Relaxed structures: Im-3m Li(100) on P4/mmm FePt(001)

5 cells of Li(100) on 8 of FePt(001), with [012] along [110]; the film is strained by −0.7% and −0.7% in the plane and +1.4% along its normal. The learned potential PET-MAD placed the film on the substrate, for up to three pairs of terminations. DFT then relaxed up to 6 Å on each side of the interface, with the rest of the substrate held and the rest of the film rigid, and the same atoms of each slab alone.

The interface (Fe32Li35Pt32), relaxed in r2SCAN+rVV10:
99
Lattice="5.4544 5.4544 0 -5.4544 5.4544 0 0 0 38.4" pbc="T T F"
Fe 0 0 6.866
Fe -2.727 2.727 6.866
Fe 0 2.727 6.866
Fe 2.727 2.727 6.866
Fe -2.727 5.454 6.866
Fe 0 5.454 6.866
Fe 2.727 5.454 6.866
Fe 0 8.182 6.866
Pt -1.364 1.364 8.721
Pt 1.364 1.364 8.721
Pt -4.091 4.091 8.721
Pt -1.364 4.091 8.721
Pt 1.364 4.091 8.721
Pt 4.091 4.091 8.721
Pt -1.364 6.818 8.721
Pt 1.364 6.818 8.721
Fe 0 0 10.575
Fe -2.727 2.727 10.575
Fe 0 2.727 10.575
Fe 2.727 2.727 10.575
Fe -2.727 5.454 10.575
Fe 0 5.454 10.575
Fe 2.727 5.454 10.575
Fe 0 8.182 10.575
Pt -1.364 1.364 12.43
Pt 1.364 1.364 12.43
Pt -4.091 4.091 12.43
Pt -1.364 4.091 12.43
Pt 1.364 4.091 12.43
Pt 4.091 4.091 12.43
Pt -1.364 6.818 12.43
Pt 1.364 6.818 12.43
Fe 0 0 14.285
Fe -2.727 2.727 14.285
Fe 0 2.727 14.285
Fe 2.727 2.727 14.285
Fe -2.727 5.454 14.285
Fe 0 5.454 14.285
Fe 2.727 5.454 14.285
Fe 0 8.182 14.285
Pt -1.363 1.363 16.138
Pt 1.363 1.363 16.128
Pt -1.364 4.091 16.15
Pt 1.364 4.091 16.139
Pt 4.091 4.091 16.148
Pt -1.364 6.818 16.138
Pt 1.363 6.818 16.128
Pt 1.363 9.544 16.139
Fe 0.014 2.715 17.979
Fe 2.719 2.721 17.98
Fe -5.446 5.46 17.98
Fe -2.741 5.466 17.979
Fe 0.012 5.469 17.979
Fe 2.721 5.464 17.98
Fe 0.006 8.173 17.98
Fe 2.715 8.167 17.979
Pt -1.363 4.091 19.732
Pt 1.363 1.364 19.783
Pt 1.37 4.094 19.767
Pt 4.09 4.091 19.775
Pt -1.367 6.825 19.768
Pt 1.364 6.818 19.784
Pt 4.094 6.811 19.768
Pt 1.356 9.542 19.768
Li -2.702 2.737 21.475
Li -0.006 2.746 21.475
Li -2.721 5.433 21.47
Li -0.024 5.443 21.474
Li 2.713 2.735 21.562
Li -5.443 5.446 21.563
Li 2.732 5.469 21.565
Li -0.009 8.171 21.559
Li 1.362 1.372 23.931
Li 1.354 6.838 23.922
Li -1.245 1.934 24.049
Li -3.526 3.981 24.031
Li -1.493 6.245 24.029
Li 0.77 4.231 24.058
Li 4.073 4.085 24.213
Li 1.883 2.987 26.251
Li -1.39 4.078 26.251
Li -4.662 5.169 26.251
Li 2.974 6.26 26.251
Li -0.299 7.35 26.251
Li -0.299 1.898 27.959
Li 4.064 4.08 27.959
Li 0.792 5.17 27.959
Li -2.481 6.261 27.959
Li 1.883 8.443 27.959
Li 1.885 2.993 29.665
Li -1.388 4.084 29.665
Li -4.66 5.175 29.665
Li 2.976 6.265 29.665
Li -0.297 7.356 29.665
Li -0.297 1.901 31.538
Li 4.066 4.083 31.538
Li 0.794 5.174 31.538
Li -2.479 6.265 31.538
Li 1.885 8.447 31.538

The strained slab of Im-3m Li(100) alone (Li35), relaxed in r2SCAN+rVV10:
35
Lattice="5.4544 5.4544 0 -5.4544 5.4544 0 0 0 24" pbc="T T F"
Li -0.299 1.897 6.465
Li 4.064 4.079 6.465
Li 0.792 5.17 6.465
Li -2.481 6.261 6.465
Li 1.882 8.443 6.465
Li 1.882 2.987 8.467
Li -1.39 4.078 8.467
Li -4.663 5.169 8.467
Li 2.973 6.26 8.467
Li -0.299 7.35 8.467
Li -0.3 1.895 10.32
Li 4.064 4.077 10.32
Li 0.791 5.168 10.32
Li -2.482 6.258 10.32
Li 1.882 8.44 10.32
Li 1.882 2.985 12.001
Li -1.391 4.076 12.001
Li -4.664 5.167 12.001
Li 2.973 6.258 12.001
Li -0.3 7.348 12.001
Li -0.3 1.896 13.708
Li 4.063 4.078 13.708
Li 0.791 5.169 13.708
Li -2.482 6.26 13.708
Li 1.881 8.441 13.708
Li 1.883 2.991 15.414
Li -1.389 4.082 15.414
Li -4.662 5.173 15.414
Li 2.974 6.263 15.414
Li -0.298 7.354 15.414
Li -0.298 1.899 17.288
Li 4.065 4.081 17.288
Li 0.793 5.172 17.288
Li -2.48 6.263 17.288
Li 1.884 8.445 17.288

The interface (Fe32Li35Pt32), relaxed in r2SCAN+rVV10:
99
Lattice="5.4544 5.4544 0 -5.4544 5.4544 0 0 0 38.4" pbc="T T F"
Pt -1.364 1.364 6.768
Pt 1.364 1.364 6.768
Pt -4.091 4.091 6.768
Pt -1.364 4.091 6.768
Pt 1.364 4.091 6.768
Pt 4.091 4.091 6.768
Pt -1.364 6.818 6.768
Pt 1.364 6.818 6.768
Fe 0 0 8.622
Fe -2.727 2.727 8.622
Fe 0 2.727 8.622
Fe 2.727 2.727 8.622
Fe -2.727 5.454 8.622
Fe 0 5.454 8.622
Fe 2.727 5.454 8.622
Fe 0 8.182 8.622
Pt -1.364 1.364 10.477
Pt 1.364 1.364 10.477
Pt -4.091 4.091 10.477
Pt -1.364 4.091 10.477
Pt 1.364 4.091 10.477
Pt 4.091 4.091 10.477
Pt -1.364 6.818 10.477
Pt 1.364 6.818 10.477
Fe 0 0 12.331
Fe -2.727 2.727 12.331
Fe 0 2.727 12.331
Fe 2.727 2.727 12.331
Fe -2.727 5.454 12.331
Fe 0 5.454 12.331
Fe 2.727 5.454 12.331
Fe 0 8.182 12.331
Pt -1.364 1.364 14.186
Pt 1.364 1.364 14.186
Pt -4.091 4.091 14.186
Pt -1.364 4.091 14.186
Pt 1.364 4.091 14.186
Pt 4.091 4.091 14.186
Pt -1.364 6.818 14.186
Pt 1.364 6.818 14.186
Fe 0.022 2.719 16.028
Fe -5.433 5.454 16.031
Fe -2.734 5.475 16.037
Fe 2.677 5.488 16.047
Fe 2.669 8.149 16.047
Fe -2.727 8.161 16.037
Fe 0.035 5.508 16.05
Fe 0.033 8.138 16.052
Pt -1.362 4.09 17.78
Pt 4.088 4.095 17.796
Pt -1.359 1.364 17.878
Pt 1.364 1.364 17.94
Pt 1.36 4.087 17.906
Pt -1.363 6.822 17.939
Pt 1.357 9.548 17.918
Pt 1.36 6.816 18.087
Fe -0.034 2.739 19.726
Fe 2.75 2.79 19.715
Fe -2.567 2.855 19.669
Fe -0.142 5.275 19.701
Fe 2.877 5.321 19.693
Fe -2.684 5.393 19.691
Fe 5.398 5.444 19.725
Fe -0.152 8.357 19.707
Li 1.376 6.812 21.435
Li -1.391 6.818 21.631
Li -4.054 4.149 21.707
Li -1.391 4.028 21.76
Li 1.392 4.086 21.835
Li -4.087 6.786 21.833
Li -1.378 1.395 21.884
Li 4.071 4.103 21.86
Li -0.321 5.5 23.822
Li 0.42 8.114 23.782
Li 2.405 6.004 24.35
Li -2.337 7.654 24.387
Li 0.235 2.825 24.507
Li 5.242 5.317 24.521
Li -2.704 4.115 24.616
Li -1.629 1.914 26.541
Li 2.735 4.095 26.541
Li -0.538 5.186 26.541
Li -3.811 6.277 26.541
Li 0.553 8.459 26.541
Li 0.553 3.006 28.248
Li -2.72 4.097 28.248
Li 4.916 5.188 28.248
Li 1.644 6.279 28.248
Li -1.629 7.37 28.248
Li -1.627 1.92 29.954
Li 2.737 4.101 29.954
Li -0.536 5.192 29.954
Li -3.809 6.283 29.954
Li 0.555 8.465 29.954
Li 0.555 3.01 31.828
Li -2.718 4.101 31.828
Li 4.918 5.191 31.828
Li 1.646 6.282 31.828
Li -1.627 7.373 31.828
